Relaxed structures: P42/mnm TiO2(110) on P-4m2 CdZnTe2(100) [zincblende (110)]

3 cells of TiO2(110) on 2 of CdZnTe2(100), with [1-10] along [001]; the film is strained by −0.1% and −1.7% in the plane and +0.2% along its normal. The learned potential PET-MAD placed the film on the substrate, for up to three pairs of terminations. DFT then relaxed up to 6 Å on each side of the interface, with the rest of the substrate held and the rest of the film rigid, and the same atoms of each slab alone.

The interface (10 Cd, 72 O, 20 Te, 36 Ti and 10 Zn atoms), relaxed in r2SCAN+rVV10:
148
Lattice="0 6.3806 0 -8.861 0 0 0 0 53.76" pbc="T T F"
Te -4.432 1.645 6.543
Te -0.002 1.645 6.543
Zn -6.649 2.778 7.332
Zn -2.219 2.778 7.332
Cd -8.86 0.088 8.887
Cd -4.429 0.088 8.887
Te -6.646 4.718 9.057
Te -2.216 4.718 9.057
Te -4.431 1.727 11.212
Te 0 1.727 11.212
Zn -6.646 3.19 11.212
Zn -2.215 3.19 11.212
Cd -4.431 0 13.427
Cd 0 0 13.427
Te -6.646 4.653 13.427
Te -2.215 4.653 13.427
Te -4.431 1.727 15.642
Te 0 1.727 15.642
Zn -6.646 3.19 15.642
Zn -2.215 3.19 15.642
Cd -4.431 0 17.858
Cd 0 0 17.858
Te -6.646 4.653 17.858
Te -2.215 4.653 17.858
Te -4.431 1.727 20.073
Te 0 1.727 20.073
Zn -6.646 3.19 20.073
Zn -2.215 3.19 20.073
Te -6.643 4.698 22.236
Cd -4.396 0.002 22.285
Te -2.215 4.631 22.31
Cd -0.031 6.379 22.282
Zn -6.645 3.213 24.404
Te -8.856 1.756 24.472
Te -4.432 1.755 24.478
Zn -2.213 3.191 24.568
Cd -8.737 6.278 26.509
Cd -4.54 6.265 26.507
Te -6.645 4.451 26.687
Te -2.204 4.704 26.717
O -8.104 1.107 28.419
O -5.133 1.106 28.419
O -2.187 1.154 28.469
Ti -6.635 1.154 29.532
Ti -3.655 1.171 29.584
Ti -0.748 1.171 29.597
O -3.678 3.135 29.571
O -0.684 3.135 29.568
O -3.684 5.567 29.621
O -0.678 5.567 29.615
O -6.609 3.104 29.677
Ti -2.184 4.353 29.72
O -6.61 5.57 29.695
Ti -8.079 4.339 29.888
Ti -5.147 4.339 29.897
O -8.089 1.168 30.986
O -5.123 1.17 30.988
O -2.176 1.165 30.994
O -2.18 4.337 31.648
O -8.097 4.332 31.692
O -5.126 4.332 31.696
Ti -2.186 1.149 32.906
Ti -8.089 1.156 32.858
Ti -5.142 1.154 32.853
O -6.611 6.262 32.938
O -3.654 6.263 32.948
O -0.705 6.263 32.948
O -6.611 2.42 32.951
O -3.653 2.419 32.958
O -0.706 2.419 32.958
Ti -3.634 4.34 32.996
Ti -0.735 4.342 32.986
Ti -6.616 4.343 33.08
O -8.088 4.342 34.229
O -5.134 4.342 34.229
O -2.18 4.342 34.229
O -8.088 1.152 34.927
O -5.134 1.152 34.927
O -2.18 1.152 34.927
Ti -6.611 1.151 36.203
Ti -3.657 1.151 36.203
Ti -0.704 1.151 36.203
O -6.611 3.091 36.204
O -3.657 3.091 36.204
O -0.704 3.091 36.204
Ti -8.088 4.342 36.203
Ti -5.134 4.342 36.203
Ti -2.18 4.342 36.203
O -6.611 5.593 36.204
O -3.657 5.593 36.204
O -0.704 5.593 36.204
O -8.088 1.151 37.481
O -5.134 1.151 37.481
O -2.18 1.151 37.481
O -8.088 4.342 38.178
O -5.134 4.342 38.178
O -2.18 4.342 38.178
Ti -8.088 1.151 39.455
Ti -5.134 1.151 39.455
Ti -2.18 1.151 39.455
O -6.611 2.402 39.455
O -3.657 2.402 39.455
O -0.704 2.402 39.455
Ti -6.611 4.342 39.455
Ti -3.657 4.342 39.455
Ti -0.704 4.342 39.455
O -6.611 6.281 39.455
O -3.657 6.281 39.455
O -0.704 6.281 39.455
O -8.088 4.342 40.732
O -5.134 4.342 40.732
O -2.18 4.342 40.732
O -8.088 1.152 41.43
O -5.134 1.152 41.43
O -2.18 1.152 41.43
Ti -6.613 1.148 42.602
Ti -3.659 1.148 42.602
Ti -0.706 1.148 42.602
O -6.611 3.063 42.733
O -3.657 3.063 42.733
O -0.703 3.063 42.733
O -6.61 5.617 42.729
O -3.657 5.617 42.729
O -0.703 5.617 42.729
Ti -8.086 4.339 42.848
Ti -5.132 4.339 42.848
Ti -2.179 4.339 42.848
O -8.088 1.149 43.969
O -5.134 1.149 43.969
O -2.18 1.149 43.969
O -8.087 4.348 44.695
O -5.134 4.348 44.695
O -2.18 4.348 44.695
Ti -8.086 1.153 45.758
Ti -5.132 1.153 45.758
Ti -2.179 1.153 45.758
O -6.604 2.354 46.091
O -3.65 2.354 46.091
O -0.696 2.354 46.091
O -6.605 6.332 46.104
O -3.651 6.332 46.104
O -0.697 6.332 46.104
Ti -6.593 4.345 46.186
Ti -3.639 4.345 46.186
Ti -0.686 4.345 46.186
O -8.078 4.34 47.249
O -5.124 4.34 47.249
O -2.17 4.34 47.249

The strained slab of P42/mnm TiO2(110) alone (72 O and 36 Ti atoms), relaxed in r2SCAN+rVV10:
108
Lattice="0 6.3806 0 -8.861 0 0 0 0 32" pbc="T T F"
O -8.086 1.152 6.585
O -5.132 1.152 6.585
O -2.179 1.152 6.585
Ti -6.609 1.153 7.648
Ti -3.656 1.153 7.648
Ti -0.702 1.153 7.648
O -6.609 3.143 7.72
O -3.655 3.143 7.72
O -0.702 3.143 7.72
O -6.609 5.543 7.722
O -3.655 5.543 7.722
O -0.702 5.543 7.722
Ti -8.087 4.343 8.054
Ti -5.133 4.343 8.054
Ti -2.179 4.343 8.054
O -8.086 1.154 9.143
O -5.132 1.154 9.143
O -2.179 1.154 9.143
O -8.086 4.342 9.849
O -5.133 4.342 9.849
O -2.179 4.342 9.849
Ti -8.087 1.152 10.992
Ti -5.133 1.152 10.992
Ti -2.18 1.152 10.992
O -6.61 2.429 11.11
O -3.656 2.429 11.11
O -0.702 2.429 11.11
O -6.61 6.257 11.109
O -3.656 6.257 11.109
O -0.702 6.257 11.109
Ti -6.611 4.343 11.218
Ti -3.657 4.343 11.218
Ti -0.704 4.343 11.218
O -8.087 4.343 12.399
O -5.133 4.343 12.399
O -2.179 4.343 12.399
O -8.087 1.153 13.097
O -5.133 1.153 13.097
O -2.179 1.153 13.097
Ti -6.61 1.153 14.373
Ti -3.656 1.153 14.373
Ti -0.703 1.153 14.373
O -6.61 3.092 14.374
O -3.656 3.092 14.374
O -0.703 3.092 14.374
Ti -8.087 4.343 14.373
Ti -5.133 4.343 14.373
Ti -2.18 4.343 14.373
O -6.61 5.594 14.373
O -3.656 5.594 14.373
O -0.703 5.594 14.373
O -8.087 1.153 15.651
O -5.133 1.153 15.651
O -2.179 1.153 15.651
O -8.087 4.344 16.348
O -5.133 4.344 16.348
O -2.179 4.344 16.348
Ti -8.087 1.153 17.625
Ti -5.133 1.153 17.625
Ti -2.18 1.153 17.625
O -6.61 2.404 17.625
O -3.656 2.404 17.625
O -0.703 2.404 17.625
Ti -6.61 4.343 17.625
Ti -3.656 4.343 17.625
Ti -0.703 4.343 17.625
O -6.61 6.283 17.625
O -3.656 6.283 17.625
O -0.703 6.283 17.625
O -8.087 4.343 18.902
O -5.133 4.343 18.902
O -2.179 4.343 18.902
O -8.087 1.153 19.6
O -5.133 1.153 19.6
O -2.179 1.153 19.6
Ti -6.612 1.15 20.772
Ti -3.659 1.15 20.772
Ti -0.705 1.15 20.772
O -6.61 3.065 20.903
O -3.656 3.065 20.903
O -0.703 3.065 20.903
O -6.61 5.619 20.899
O -3.656 5.619 20.899
O -0.702 5.619 20.899
Ti -8.085 4.341 21.018
Ti -5.131 4.341 21.018
Ti -2.178 4.341 21.018
O -8.087 1.151 22.139
O -5.133 1.151 22.139
O -2.179 1.151 22.139
O -8.086 4.349 22.865
O -5.133 4.349 22.865
O -2.179 4.349 22.865
Ti -8.085 1.154 23.928
Ti -5.131 1.154 23.928
Ti -2.178 1.154 23.928
O -6.603 2.356 24.261
O -3.649 2.356 24.261
O -0.695 2.356 24.261
O -6.604 6.334 24.274
O -3.65 6.334 24.274
O -0.697 6.334 24.274
Ti -6.592 4.346 24.355
Ti -3.639 4.346 24.355
Ti -0.685 4.346 24.355
O -8.077 4.342 25.419
O -5.123 4.342 25.419
O -2.169 4.342 25.419

The interface (10 Cd, 72 O, 20 Te, 36 Ti and 10 Zn atoms), relaxed in r2SCAN+rVV10:
148
Lattice="0 6.3806 0 -8.861 0 0 0 0 53.76" pbc="T T F"
Te -6.65 4.465 6.643
Te -2.219 4.465 6.643
Cd -4.434 5.92 7.363
Cd -0.004 5.92 7.363
Zn -6.648 3.23 8.949
Zn -2.218 3.23 8.949
Te -4.434 1.747 9.009
Te -0.003 1.747 9.009
Cd -4.431 0 11.213
Cd 0 0 11.213
Te -6.646 4.653 11.213
Te -2.215 4.653 11.213
Te -4.431 1.727 13.428
Te 0 1.727 13.428
Zn -6.646 3.19 13.428
Zn -2.215 3.19 13.428
Cd -4.431 0 15.643
Cd 0 0 15.643
Te -6.646 4.653 15.643
Te -2.215 4.653 15.643
Te -4.431 1.727 17.858
Te 0 1.727 17.858
Zn -6.646 3.19 17.858
Zn -2.215 3.19 17.858
Cd -4.431 0 20.074
Cd 0 0 20.074
Te -6.646 4.653 20.074
Te -2.215 4.653 20.074
Te -0.003 1.77 22.242
Te -4.436 1.667 22.342
Zn -6.608 3.173 22.272
Zn -2.262 3.17 22.271
Cd -0.007 6.357 24.363
Te -6.65 4.672 24.46
Te -2.226 4.676 24.454
Cd -4.438 0 24.662
Zn -6.848 3.176 26.601
Zn -2.028 3.193 26.602
Te -0.017 1.506 26.678
Te -4.431 1.853 26.739
O -7.354 4.304 28.271
O -1.492 4.306 28.267
O -4.425 4.433 28.379
O -5.907 0.024 29.426
O -2.901 0.022 29.424
Ti -0.048 4.422 29.414
Ti -5.918 4.437 29.48
Ti -3.017 4.44 29.519
O -8.831 6.359 29.537
Ti -4.415 1.232 29.57
O -5.91 2.459 29.584
O -2.898 2.46 29.572
O -8.832 2.468 29.664
Ti -7.379 1.228 29.796
Ti -1.446 1.229 29.78
O -4.396 4.448 30.893
O -7.345 4.464 30.868
O -1.435 4.46 30.859
O -7.352 1.171 31.593
O -4.405 1.19 31.553
O -1.46 1.173 31.585
Ti -7.376 4.399 32.74
O -8.835 3.128 32.81
O -5.882 3.131 32.827
O -2.923 3.131 32.825
Ti -4.421 4.394 32.815
Ti -1.461 4.412 32.756
Ti -5.855 1.199 32.879
Ti -2.972 1.208 32.86
O -8.836 5.662 32.857
O -5.877 5.66 32.863
O -2.927 5.659 32.86
Ti -8.846 1.207 32.98
O -7.358 1.208 34.122
O -4.404 1.208 34.122
O -1.45 1.208 34.122
O -7.358 4.399 34.819
O -4.404 4.399 34.819
O -1.45 4.399 34.819
Ti -7.358 1.208 36.096
Ti -4.404 1.208 36.096
Ti -1.451 1.208 36.096
O -8.835 2.459 36.096
O -5.881 2.459 36.096
O -2.927 2.459 36.096
Ti -8.835 4.398 36.096
Ti -5.881 4.398 36.096
Ti -2.927 4.398 36.096
O -8.835 6.338 36.097
O -5.881 6.338 36.097
O -2.927 6.338 36.097
O -7.358 4.398 37.374
O -4.404 4.398 37.374
O -1.45 4.398 37.374
O -7.358 1.208 38.071
O -4.404 1.208 38.071
O -1.45 1.208 38.071
Ti -8.835 1.208 39.348
Ti -5.881 1.208 39.348
Ti -2.927 1.208 39.348
O -8.835 3.148 39.348
O -5.881 3.148 39.348
O -2.927 3.148 39.348
Ti -7.358 4.398 39.348
Ti -4.404 4.398 39.348
Ti -1.451 4.398 39.348
O -8.835 5.649 39.348
O -5.881 5.649 39.348
O -2.927 5.649 39.348
O -7.358 1.208 40.625
O -4.404 1.208 40.625
O -1.45 1.208 40.625
O -7.358 4.399 41.323
O -4.404 4.399 41.323
O -1.45 4.399 41.323
Ti -8.837 4.395 42.495
Ti -5.883 4.395 42.495
Ti -2.929 4.395 42.495
O -8.834 2.484 42.622
O -5.88 2.484 42.622
O -2.927 2.484 42.622
O -8.834 6.31 42.626
O -5.881 6.31 42.626
O -2.927 6.31 42.626
Ti -7.356 1.206 42.741
Ti -4.402 1.206 42.741
Ti -1.449 1.206 42.741
O -7.358 4.396 43.862
O -4.404 4.396 43.862
O -1.45 4.396 43.862
O -7.357 1.214 44.588
O -4.404 1.214 44.588
O -1.45 1.214 44.588
Ti -7.356 4.399 45.651
Ti -4.402 4.399 45.651
Ti -1.449 4.399 45.651
O -8.828 3.198 45.997
O -5.875 3.198 45.997
O -2.921 3.198 45.997
O -8.827 5.601 45.983
O -5.873 5.601 45.983
O -2.92 5.601 45.983
Ti -8.817 1.211 46.078
Ti -5.863 1.211 46.078
Ti -2.909 1.211 46.078
O -7.348 1.207 47.142
O -4.394 1.207 47.142
O -1.44 1.207 47.142
